Relaxed surfaces of MnCo3 (P4/mmm)

Miller indices refer to the conventional cell with roughly a = 4.0 Å, c = 2.8 Å. A slab's termination, or an adsorbate's site, needn't be the most stable one. Unless it was free, the lattice is the bulk crystal's, which may come from another functional.

A (110) slab (12 Co and 4 Mn atoms, net moment 37 μB), relaxed in r2SCAN with the first 8 atoms held:
16
Lattice="2.8493 0 0 0 5.6865 0 0 0 24.2313" pbc="T T F"
Co 1.425 1.422 9.983
Co 1.425 4.265 9.983
Mn 0 0 11.405
Co 0 2.843 11.405
Co 1.425 1.422 12.826
Co 1.425 4.265 12.826
Co 0 0 14.248
Mn 0 2.843 14.248
Co 1.425 1.312 7.221
Co 1.425 4.374 7.221
Co 0 0 8.539
Mn 0 2.843 8.491
Co 1.425 1.395 15.705
Co 1.425 4.291 15.705
Co 0 2.843 16.95
Mn 0 0 17.203

A (112) slab (54 Co and 18 Mn atoms, net moment 165.7 μB), relaxed in r2SCAN:
72
Lattice="5.6865 0 0 0 12.7207 0 0 0 25.7432" pbc="T T F"
Co 1.482 12.009 7.284
Co 4.205 12.009 7.284
Mn 0 1.221 7.699
Mn 0 7.483 7.707
Co 2.843 1.174 7.965
Co 2.843 7.75 8.004
Co 1.435 3.142 8.44
Co 4.251 3.142 8.44
Co 1.406 9.565 8.411
Co 4.28 9.565 8.411
Mn 2.843 5.151 8.873
Co 0 11.435 9.014
Co 0 4.996 9.134
Mn 2.843 11.435 9.115
Co 1.389 0.625 9.731
Co 4.297 0.625 9.731
Co 1.396 6.989 9.678
Co 4.29 6.989 9.678
Mn 0 2.561 10.305
Co 2.843 2.564 10.301
Mn 0 8.922 10.292
Co 2.843 8.945 10.34
Co 1.45 4.463 10.942
Co 4.237 4.463 10.942
Co 1.414 10.826 10.992
Co 4.272 10.826 10.992
Co 0 0.011 11.62
Mn 2.843 0.016 11.618
Co 0 6.37 11.601
Mn 2.843 6.376 11.58
Co 1.423 1.925 12.243
Co 4.263 1.925 12.243
Co 1.417 8.28 12.221
Co 4.269 8.28 12.221
Mn 0 3.829 12.872
Co 2.843 3.829 12.872
Mn 0 10.19 12.872
Co 2.843 10.19 12.872
Co 1.423 5.734 13.501
Co 4.263 5.734 13.501
Co 1.417 12.099 13.523
Co 4.269 12.099 13.523
Co 0 1.288 14.142
Co 0 7.647 14.123
Mn 2.843 7.642 14.125
Mn 2.843 1.283 14.164
Co 1.45 3.196 14.801
Co 4.237 3.196 14.801
Co 1.414 9.553 14.751
Co 4.272 9.553 14.751
Mn 0 5.097 15.438
Co 2.843 5.095 15.442
Co 2.843 11.435 15.404
Mn 0 11.457 15.452
Co 1.389 7.033 16.012
Co 4.297 7.033 16.012
Co 1.396 0.67 16.065
Co 4.29 0.67 16.065
Co 0 2.663 16.609
Mn 2.843 8.944 16.628
Co 0 8.944 16.729
Mn 2.843 2.507 16.87
Co 1.435 4.517 17.304
Co 4.251 4.517 17.304
Co 1.406 10.814 17.333
Co 4.28 10.814 17.333
Co 2.843 12.629 17.74
Co 2.843 6.485 17.778
Mn 0 0.175 18.036
Mn 0 6.437 18.044
Co 1.482 8.37 18.46
Co 4.205 8.37 18.46
